Relaxed structures: amorphous C75H25 at 1.807 g/cm³

A learned potential made each cell by melting and quenching, and DFT then relaxed it at 0 K.

A cell of the glass, at a fixed density (90 C and 30 H atoms), relaxed in r2SCAN+rVV10:
120
Lattice="10.0701 0 0 0 10.0701 0 0 0 10.0701" pbc="T T T"
C 2.993 2.963 0.155
C 1.222 0.113 0.291
C 3.854 5.374 0.373
H 7.473 8.668 0.733
C 7.668 4.638 0.804
C 8.385 5.865 0.792
C 9.847 8.231 0.88
C 7.237 9.712 0.875
H 4.453 0.986 0.955
H 3.518 2.472 0.961
C 6.162 2.317 1.083
C 0.829 9.208 1.079
H 8.1 0.166 1.304
H 0.361 3.002 1.332
C 5.345 1.169 1.577
C 4.31 5.405 1.678
C 6.026 9.908 1.678
H 6.388 7.147 2.009
C 0.57 3.684 2.148
C 7.36 4.103 2.098
C 8.625 6.518 2.06
C 9.2 7.791 2.1
C 6.537 3.003 2.24
H 4.464 4.482 2.231
H 10.034 4.573 2.221
H 2.163 6.663 2.177
C 4.32 6.72 2.308
C 3.031 7.293 2.346
C 5.426 7.554 2.289
C 5.246 8.965 2.329
C 1.555 9.242 2.386
C 2.867 8.661 2.531
H 9.076 0.59 2.786
H 2.163 2.545 2.843
C 3.962 9.47 2.789
C 4.958 1.534 3.032
C 1.559 3.429 3.01
C 7.784 4.659 3.317
C 8.347 5.926 3.327
C 8.98 8.541 3.311
C 0.951 9.922 3.373
C 3.911 0.685 3.456
C 5.878 2.564 3.483
C 9.518 9.929 3.489
C 1.956 4.251 4.135
H 3.853 3.289 4.22
H 0.296 5.548 4.191
C 1.56 0.592 4.423
C 2.896 0.95 4.442
C 7.418 4.076 4.538
C 8.372 7.997 4.473
C 1.266 5.327 4.598
C 8.472 6.582 4.597
C 6.331 3.195 4.687
C 9.32 0.415 4.859
C 3.2 3.88 4.858
C 0.438 1.112 5.244
H 3.195 1.623 5.22
C 3.95 5.012 5.442
C 7.56 8.901 5.359
C 1.874 6.292 5.461
C 3.321 6.264 5.507
C 8.146 0.147 5.559
H 2.922 3.228 5.692
C 7.97 4.529 5.755
C 8.592 5.775 5.816
C 4.068 7.42 5.791
C 5.484 7.356 5.89
C 6.254 8.634 5.871
C 5.187 4.864 6.076
C 5.884 3.454 6.222
C 7.467 1.201 6.312
C 0.513 1.987 6.287
C 5.903 6.077 6.288
C 1.262 7.241 6.308
C 3.394 8.525 6.343
C 5.48 9.807 6.325
C 6.035 1.023 6.43
H 1.498 2.339 6.563
C 5.219 2.154 6.745
C 4.113 9.665 6.727
C 8.093 2.315 6.832
C 2.079 8.314 6.774
C 7.41 3.707 6.939
H 6.789 6.069 6.876
C 9.095 6.258 7.119
C 9.519 2.3 7.184
C 0.132 7.094 7.218
C 4.001 1.912 7.391
C 3.441 0.585 7.497
H 3.445 2.766 7.746
H 1.534 3.675 7.855
C 1.588 8.991 7.909
C 2.255 0.121 8.263
C 9.834 2.679 8.444
C 7.676 4.505 8.351
C 8.492 5.696 8.363
C 0.579 7.821 8.509
H 3.343 6.405 8.649
H 6.675 8.467 8.628
C 1.074 3.26 8.768
H 2.992 4.502 8.796
H 1.408 7.178 8.867
H 6.175 2.195 9.011
H 5.953 6.19 9.026
C 5.677 8.26 8.998
H 9.086 2.654 9.223
C 5.273 7.016 9.206
H 5.022 9.11 9.173
H 0.892 4.141 9.4
C 1.797 0.875 9.455
C 1.984 2.348 9.531
C 8.83 6.411 9.616
C 3.882 6.628 9.582
C 7.253 3.971 9.665
C 9.674 7.605 9.698
C 3.318 4.266 9.804
C 6.506 2.763 9.876
H 7.104 0.113 9.963
H 3.37 7.479 10.046

A cell of the glass, at a fixed density (90 C and 30 H atoms), relaxed in r2SCAN+rVV10:
120
Lattice="10.0701 0 0 0 10.0701 0 0 0 10.0701" pbc="T T T"
H 4.884 0.409 0.003
C 4.029 9.795 0.029
C 2.73 0.491 0.129
C 9.368 2.796 0.136
C 4.634 3.813 0.396
C 6.211 5.727 0.447
C 7.581 5.895 0.453
C 2.798 1.759 0.739
C 0.409 4.937 0.799
C 0.257 6.323 0.786
C 3.525 2.951 0.952
H 9.357 2.318 1.102
H 8.178 5.255 1.085
C 5.428 4.77 1.272
C 4.06 8.984 1.298
C 7.485 9.551 1.331
C 8.714 9.384 1.49
C 2.326 2.754 1.587
H 3.12 8.531 1.609
H 2.997 5.761 1.879
C 6.294 9.861 1.904
H 7.445 2.469 2.066
C 0.753 4.534 2.131
C 0.464 6.811 2.104
C 9.917 9.278 2.115
C 5.053 9.115 2.178
H 0.487 2.407 2.542
C 1.257 3.183 2.503
H 0.192 0.138 2.576
H 7.435 4.89 2.633
C 4.899 5.081 2.585
C 0.499 8.119 2.569
C 3.541 5.405 2.748
C 6.333 0.814 2.909
C 0.8 5.651 2.923
C 7.08 1.975 2.96
H 7.007 7.438 2.985
H 1.692 3.219 3.509
H 1.061 8.272 3.492
C 7.169 4.886 3.708
C 4.911 9.115 3.715
C 5.659 4.842 3.761
H 3.985 2.234 3.913
C 5.678 0.286 4.032
C 2.877 5.289 3.991
C 6.972 7.447 4.092
C 7.334 2.451 4.233
C 1.486 5.647 4.18
H 7.896 9.445 4.196
C 5.533 7.893 4.432
H 9.01 8.099 4.385
C 3.569 9.299 4.411
C 7.743 3.781 4.519
C 7.453 6.085 4.506
C 3.267 1.816 4.604
C 8.006 8.45 4.616
C 2.929 0.472 4.755
C 4.98 4.534 4.94
C 3.607 4.66 5.017
C 5.904 0.775 5.313
C 4.622 7.445 5.327
C 3.402 8.247 5.312
C 6.873 1.764 5.368
C 0.915 6.083 5.413
C 2.692 2.551 5.721
C 8.192 4.195 5.742
C 8.266 5.718 5.738
H 7.91 8.511 5.696
H 9.845 1.177 5.825
H 5.525 4.136 5.794
C 2.019 0.409 5.907
C 9.705 6.205 5.929
C 2.876 3.898 6.033
H 4.788 6.65 6.036
C 2.195 8.121 6.129
C 1.871 6.71 6.386
C 1.422 9.263 6.351
H 4.242 0.089 6.476
C 5.309 0.213 6.509
C 9.418 0.48 6.534
C 1.922 1.65 6.495
H 7.755 6.11 6.634
C 7.423 2.035 6.69
C 8.276 3.265 6.822
H 9.743 6.733 6.874
C 8.122 0.712 6.966
C 0.101 9.462 6.981
C 2.688 4.541 7.287
H 1.321 1.923 7.352
H 6.585 2.113 7.405
C 2.52 5.977 7.367
C 5.999 9.644 7.523
C 7.427 9.716 7.54
C 8.89 3.362 8.049
H 0.093 5.183 7.995
C 9.58 8.677 8.012
C 8.165 8.677 8.13
H 3.577 9.765 8.065
C 3.174 3.888 8.433
C 3.181 6.679 8.417
C 5.336 8.679 8.367
H 3.191 2.801 8.452
C 9.782 4.343 8.543
C 2.854 8.025 8.817
C 3.962 9.028 8.784
C 7.495 7.679 8.884
C 6.056 7.641 8.952
C 0.269 7.965 8.983
H 7.969 1.564 9.128
C 8.641 2.408 9.138
C 4.163 5.996 9.192
C 1.633 8.542 9.221
C 3.924 4.588 9.348
C 5.423 6.523 9.619
C 8.259 6.815 9.674
C 9.682 7.05 9.781
C 1.601 9.876 9.78
H 0.632 0.287 9.871
C 10.045 4.049 9.865
H 5.356 3.118 9.996

A cell of the glass, at a fixed density (90 C and 30 H atoms), relaxed in r2SCAN+rVV10:
120
Lattice="10.0701 0 0 0 10.0701 0 0 0 10.0701" pbc="T T T"
C 6.417 7.406 0.022
C 4.515 5.298 0.101
C 3.433 4.414 0.189
C 0.551 1.512 0.326
C 8.643 8.347 0.462
C 3.885 0.059 0.603
C 5.762 5.145 0.82
C 6.677 6.234 0.79
C 9.886 2.662 0.945
C 1.323 9.299 1.027
H 8.863 9.26 0.996
H 4.861 9.907 1.032
C 2.897 9.441 1.191
C 0.528 0.518 1.275
C 8.441 2.52 1.292
C 3.411 3.584 1.339
C 8.853 7.191 1.343
H 7.563 0.466 1.404
C 6.054 3.882 1.447
C 7.966 6.118 1.388
C 7.614 3.653 1.506
C 0.594 3.618 1.609
C 8.445 4.815 1.676
C 4.828 3.166 1.872
C 1.09 8.071 1.932
C 8.159 1.186 1.981
C 2.113 3.214 1.964
C 0.043 7.127 1.966
C 9.835 4.717 2.053
C 3.344 8.51 2.223
C 9.596 0.647 2.404
H 5.457 8.846 2.505
C 0.346 5.901 2.596
C 2.277 7.695 2.592
C 4.585 8.262 2.774
H 9.444 9.712 2.832
C 4.797 2.159 2.915
C 2.215 2.356 3.079
C 7.512 1.477 3.346
C 2.485 6.565 3.431
C 3.518 1.925 3.495
C 6.005 1.413 3.565
C 9.887 1.5 3.637
C 1.34 5.755 3.583
C 4.781 7.213 3.704
H 3.979 4.239 3.883
C 1.021 2.068 4.014
C 3.742 6.297 3.989
H 4.561 0.1 4.27
C 8.53 1.59 4.298
C 5.608 0.373 4.353
H 3.49 1.4 4.443
C 6.006 7.177 4.492
C 0.945 4.837 4.584
C 4 4.976 4.695
H 6.468 6.207 4.665
H 5.019 4.95 5.064
H 9.226 8.086 5.085
H 0.824 0.076 5.248
C 9.669 4.977 5.156
H 0.737 7.393 5.207
C 6.512 8.189 5.247
C 1.765 3.959 5.34
C 1.365 2.576 5.4
H 9.115 4.07 5.36
C 6.202 9.602 5.41
H 4.009 8.378 5.519
C 8.494 2.022 5.66
C 3.083 4.357 5.755
C 9.865 7.488 5.757
H 9.45 2.446 5.933
C 9.229 6.074 5.862
H 2.381 7.928 6.008
H 7.268 7.873 5.96
C 0.985 0.368 6.279
C 3.292 8.422 6.333
C 1.44 1.689 6.519
H 3.072 9.486 6.482
C 7.564 2.221 6.639
C 6.184 0.083 6.672
C 6.303 1.568 6.857
H 5.538 5.743 6.88
C 3.501 3.87 6.974
C 8.28 5.84 6.966
C 5.952 4.755 7.078
C 0.004 8.252 7.067
C 4.965 3.691 7.234
C 7.326 4.656 7.155
C 5.204 2.295 7.275
C 0.665 9.533 7.28
H 4.296 1.714 7.363
C 7.914 3.333 7.623
H 1.506 5.83 7.622
C 3.859 7.821 7.554
H 9.001 3.411 7.726
C 1.644 2.23 7.907
C 6.073 9.287 7.884
C 2.48 3.375 8.022
C 8.506 6.615 8.075
C 5.071 8.271 8.138
C 9.444 7.712 8.172
C 2.348 5.756 8.306
C 3.379 6.663 8.329
H 3.608 0.513 8.641
H 7.499 3.117 8.617
C 0.955 10.003 8.626
H 7.852 0.086 8.693
C 7.088 9.395 8.857
C 1.072 1.325 8.993
H 8.02 6.296 8.981
C 2.37 4.474 9.157
C 4.385 6.407 9.328
C 5.31 7.407 9.265
H 4.988 1.315 9.417
C 9.728 8.282 9.458
C 3.957 0.996 9.557
H 1.376 4.339 9.601
H 3.348 1.881 9.7
C 0.781 9.049 9.684
C 7.313 8.462 9.887

A cell of the glass, at a fixed density (90 C and 30 H atoms), relaxed in r2SCAN+rVV10:
120
Lattice="10.0701 0 0 0 10.0701 0 0 0 10.0701" pbc="T T T"
C 8.468 6.684 0.038
H 5.035 1.121 0.238
C 7.539 4.162 0.297
C 0.691 2.164 0.444
H 9.418 8.655 0.367
C 2.925 1.537 0.502
C 8.907 3.591 0.517
C 2.969 5.907 0.473
C 8.437 8.19 0.515
C 5.381 6.445 0.599
H 6.84 0.179 0.798
C 7.719 5.66 0.943
H 6.917 3.703 1.105
H 2.136 5.606 1.104
C 4.213 6.244 1.273
C 6.568 6.48 1.373
H 8.79 1.268 1.634
C 2.678 2.504 1.583
C 1.271 2.779 1.552
C 9.434 4.185 1.697
C 7.149 9.972 1.811
C 7.887 8.597 1.877
H 4.551 3.437 2.121
C 8.571 5.253 2.123
C 3.476 3.409 2.26
C 0.607 3.764 2.27
C 8.078 0.948 2.401
C 6.797 7.539 2.373
C 4.145 6.505 2.681
H 10.066 7.085 2.661
C 5.617 8.422 2.713
C 5.95 9.771 2.675
C 7.374 2.142 2.924
C 8.937 8.882 2.876
H 7.889 3.087 2.974
C 2.831 4.405 3.012
C 4.407 7.867 3.118
C 9.996 8.045 3.145
C 1.423 4.46 3.175
C 8.896 0.116 3.346
C 5.455 0.753 3.433
C 6.123 2.031 3.381
C 3.305 5.716 3.421
C 8.178 5.651 3.384
C 7.119 6.587 3.54
H 5.637 2.883 3.847
C 3.364 8.55 3.818
C 0.971 8.532 3.904
C 2.193 7.791 4.029
C 1.139 5.541 4.066
C 2.27 6.41 4.082
C 9.853 0.586 4.237
C 3.332 9.883 4.344
C 4.441 0.657 4.423
H 8.986 4 4.445
C 0.928 9.849 4.39
C 8.827 5.06 4.641
C 2.113 0.387 4.837
C 6.37 6.555 4.763
C 9.779 1.818 4.924
C 0.075 5.732 4.852
H 5.482 7.163 4.863
H 8.815 2.303 4.977
C 2.047 1.673 5.425
H 6.493 0.005 5.507
C 4.449 1.599 5.483
C 0.805 2.323 5.562
C 3.27 2.241 5.869
C 6.753 5.873 5.876
C 8.103 5.288 5.989
C 0.052 6.6 5.975
C 6.63 0.874 6.136
H 0.738 3.25 6.123
C 5.65 1.84 6.206
H 8.167 9.028 6.159
H 1.689 8.027 6.284
C 3.439 3.467 6.511
H 2.618 4.178 6.565
H 8.084 4.353 6.56
C 0.751 7.597 6.581
C 8.91 6.341 6.702
C 8.539 9.816 6.81
C 7.763 0.912 6.923
C 4.692 3.892 6.94
C 5.785 2.94 7.082
C 6.017 5.954 7.118
C 4.84 5.268 7.333
H 2.438 9.521 7.308
C 9.613 9.587 7.597
C 8.783 7.195 7.73
H 3.442 7.734 7.72
C 10.023 8.112 7.741
C 7.992 1.911 7.924
C 6.92 2.944 8.075
C 2.529 10.06 8.241
H 4.656 9.849 8.27
C 0.014 0.607 8.384
C 6.45 6.519 8.379
C 3.327 7.021 8.521
C 4.209 5.763 8.578
C 9.185 1.724 8.714
H 0.518 7.992 8.672
C 3.796 0.201 8.784
C 1.395 0.574 8.842
C 7.73 7.176 8.763
H 7.633 9.44 8.894
H 2.493 4.492 8.952
C 6.788 3.844 9.123
H 5.802 4.265 9.157
C 5.424 6.32 9.274
C 3.375 4.866 9.48
C 7.462 8.532 9.46
C 2.646 7.109 9.661
H 6.434 8.545 9.825
C 9.56 2.528 9.897
H 3.929 4.02 9.886
H 9.47 6.29 9.893
C 4.023 0.96 9.951
C 1.669 1.336 9.954
H 2.064 7.952 10.017

A cell of the glass, at a fixed density (90 C and 30 H atoms), relaxed in r2SCAN+rVV10:
120
Lattice="10.0701 0 0 0 10.0701 0 0 0 10.0701" pbc="T T T"
H 6.152 0.766 0.04
C 8.279 0.83 0.011
H 8.513 4.592 0.041
C 0.689 6.917 0.237
C 0.675 5.538 0.304
C 2.983 3.877 0.473
C 3.778 7.397 0.452
C 4.38 4.125 0.562
C 6.233 6.443 0.644
H 7.74 9.028 0.799
H 3.246 6.708 1.127
H 6.554 7.402 1.09
C 9.926 7.679 1.087
H 4.2 8.16 1.128
C 8.456 9.818 1.075
C 9.843 9.134 1.157
C 0.141 4.874 1.449
C 0.675 1.242 1.458
C 0.76 3.606 1.646
C 2.209 3.715 1.633
C 0.792 9.876 1.716
C 4.864 4.637 1.819
C 5.941 5.555 1.872
C 9.119 6.979 2.002
C 0.389 2.323 2.243
C 9.326 5.601 2.246
C 1.881 9.224 2.357
C 8.163 0.09 2.548
H 3.48 1.581 2.527
H 1.63 8.177 2.512
C 3.985 0.626 2.637
H 5.809 9.656 2.607
C 5.358 0.578 2.662
C 3.155 9.513 2.823
C 8.243 7.715 2.881
C 6.316 1.621 2.955
C 2.782 3.764 2.973
C 4.131 4.241 2.989
C 7.663 1.375 3.061
H 8.901 5.149 3.133
C 6.423 5.924 3.162
H 5.922 2.564 3.317
C 8.241 9.105 3.392
C 7.216 7.062 3.524
C 9.978 2.533 3.614
C 3.743 8.426 3.625
H 4.826 8.398 3.717
C 8.574 2.084 4.059
H 7.514 3.956 4.212
C 4.692 4.567 4.202
C 2.09 3.656 4.253
C 5.818 5.363 4.279
C 3.046 7.514 4.312
H 1.959 7.516 4.362
C 0.669 3.316 4.473
H 8.783 1.274 4.788
C 7.084 7.661 4.814
C 7.595 9.094 4.772
H 6.725 9.768 4.791
C 7.882 3.161 4.875
H 3.553 6.742 4.869
H 0.324 0.394 5.133
H 6.984 2.745 5.35
C 2.802 3.93 5.492
C 4.061 4.522 5.463
C 5.925 5.82 5.631
C 0.046 3.842 5.723
H 2.474 1.665 5.804
C 8.769 3.766 5.916
C 6.793 6.903 5.911
C 0.587 9.721 5.879
C 8.299 9.135 6.082
C 9.645 8.863 6.35
C 4.807 5.406 6.36
C 2.67 0.91 6.551
C 1.821 9.841 6.56
C 2.209 3.832 6.822
C 0.869 4.253 6.864
H 3.989 7.276 6.885
H 7.129 4.568 7.027
H 6.391 9.187 7.118
C 8.118 4.154 7.224
C 7.401 7.223 7.241
C 7.412 8.816 7.236
C 9.874 7.755 7.349
C 4.264 6.354 7.423
C 8.881 6.754 7.442
C 3.638 1.132 7.556
C 2.011 8.888 7.57
H 10.034 2.632 7.912
H 3.341 5.988 7.866
C 4.086 2.488 8.005
C 2.929 3.504 8.015
C 0.351 4.812 8.045
C 8.972 5.309 8.034
C 1.068 7.946 8.005
C 7.92 2.838 8.071
H 7.84 9.168 8.175
C 9.154 2.28 8.419
C 6.641 6.736 8.397
C 3.899 0.043 8.471
C 5.236 6.658 8.536
C 3.097 8.984 8.5
C 6.75 2.225 8.646
C 5.308 2.829 8.644
C 2.364 4.015 9.214
C 1.161 4.778 9.188
H 4.61 0.208 9.272
C 1.543 7.524 9.293
C 8.299 5.37 9.393
C 9.388 1.427 9.481
C 2.831 7.984 9.529
H 1.327 0.577 9.584
C 7.007 1.21 9.608
C 7.247 6.215 9.586
H 1.201 2.328 9.729
C 5.35 3.777 9.7
C 4.974 6.746 9.895
C 0.739 1.39 10.022
H 6.351 3.992 10.045

A cell of the glass, at a fixed density (90 C and 30 H atoms), relaxed in r2SCAN+rVV10:
120
Lattice="10.0701 0 0 0 10.0701 0 0 0 10.0701" pbc="T T T"
H 3.267 1.051 0.11
C 7.103 3.988 0.143
C 8.376 1.775 0.27
C 8.364 4.954 0.279
C 4.128 6.342 0.266
H 7.216 9.448 0.256
H 5.076 9.494 0.315
H 7.21 7.16 0.398
C 5.04 5.261 0.467
C 2.436 8.134 0.841
C 0.946 0.018 1.039
C 7.556 9.045 1.192
H 0.19 3.155 1.265
C 3.299 7.013 1.285
C 7.607 7.686 1.266
C 6.399 3.599 1.358
H 2.425 2.115 1.617
C 5.316 4.487 1.617
C 1.947 9.241 1.572
H 0.465 0.676 1.749
C 7.941 1.533 1.721
C 8.753 5.529 1.651
C 6.698 2.473 2.073
C 7.839 10.065 2.146
C 8.303 6.803 2.18
C 9.999 3.283 2.318
C 2.109 1.983 2.646
C 9.564 4.754 2.551
C 8.902 2.266 2.688
C 3.147 6.54 2.656
C 4.57 4.38 2.828
C 2.461 9.586 2.857
C 1.073 2.697 3.18
C 3.581 5.279 3.178
C 5.962 2.351 3.301
C 2.473 0.81 3.402
C 8.558 7.239 3.521
H 5.913 7.252 3.494
C 7.857 9.732 3.458
C 4.937 3.274 3.724
C 2.463 7.254 3.717
C 9.951 5.313 3.773
C 2.256 8.592 3.857
C 8.705 1.985 3.997
H 3.094 5.043 4.118
C 7.698 8.359 4.127
C 6.35 1.357 4.197
C 7.762 0.86 4.339
C 9.455 6.499 4.333
H 5.522 8.751 4.293
H 0.585 4.757 4.376
C 6.177 7.881 4.352
H 0.643 9.621 4.434
C 0.819 2.501 4.591
H 2.225 6.656 4.59
C 2.253 0.731 4.805
H 7.1 5.486 4.871
C 9.559 2.492 5.044
C 1.584 9.375 4.971
C 4.485 3.184 5.069
H 8.086 8.514 5.138
C 5.534 1.036 5.231
H 7.915 0.587 5.381
C 1.77 1.886 5.471
H 7.224 3.602 5.47
H 3.992 4.028 5.537
C 5.936 7.066 5.634
H 4.031 8.93 5.619
C 6.549 5.85 5.733
H 5.729 0.128 5.78
C 4.804 2.065 5.84
C 9.717 6.756 5.789
H 9.593 4.726 6.282
C 1.012 8.898 6.274
C 9.332 2.511 6.45
C 10.03 8.047 6.445
C 7.274 3.807 6.538
C 4.018 8.333 6.522
C 9.648 5.712 6.708
C 5.031 7.354 6.711
C 1.66 2.184 6.897
C 6.551 5.01 6.881
H 6.918 1.244 6.989
H 8.395 10.015 6.974
C 8.253 3.152 7.178
H 2.137 0.307 7.301
C 4.878 1.764 7.276
C 0.34 2.411 7.308
C 3.014 8.463 7.435
C 1.791 9.371 7.474
C 6.057 1.112 7.618
C 9.217 8.189 7.665
C 8.225 9.189 7.66
C 5.061 6.553 7.933
C 2.543 2.181 7.98
C 5.934 5.434 8.074
C 3.848 1.747 8.215
C 9.476 5.857 8.163
C 7.075 9.145 8.425
C 6.102 0.101 8.577
H 8.985 0.678 8.618
C 8.71 3.379 8.587
C 9.201 7.147 8.58
C 3.088 7.756 8.64
C 9.993 2.543 8.718
H 2.035 2.307 8.922
H 6.876 8.212 8.938
C 1.326 9.31 8.927
C 4.106 6.87 8.978
H 5.292 3.723 9.121
C 8.96 4.835 9.072
C 4.056 1.036 9.436
C 9.545 1.183 9.401
H 0.616 3.083 9.365
C 5.86 4.636 9.38
C 2.165 8.321 9.549
C 5.072 0.124 9.554
H 8.8 7.324 9.563
C 7.879 2.852 9.692
C 0.571 0.134 9.774
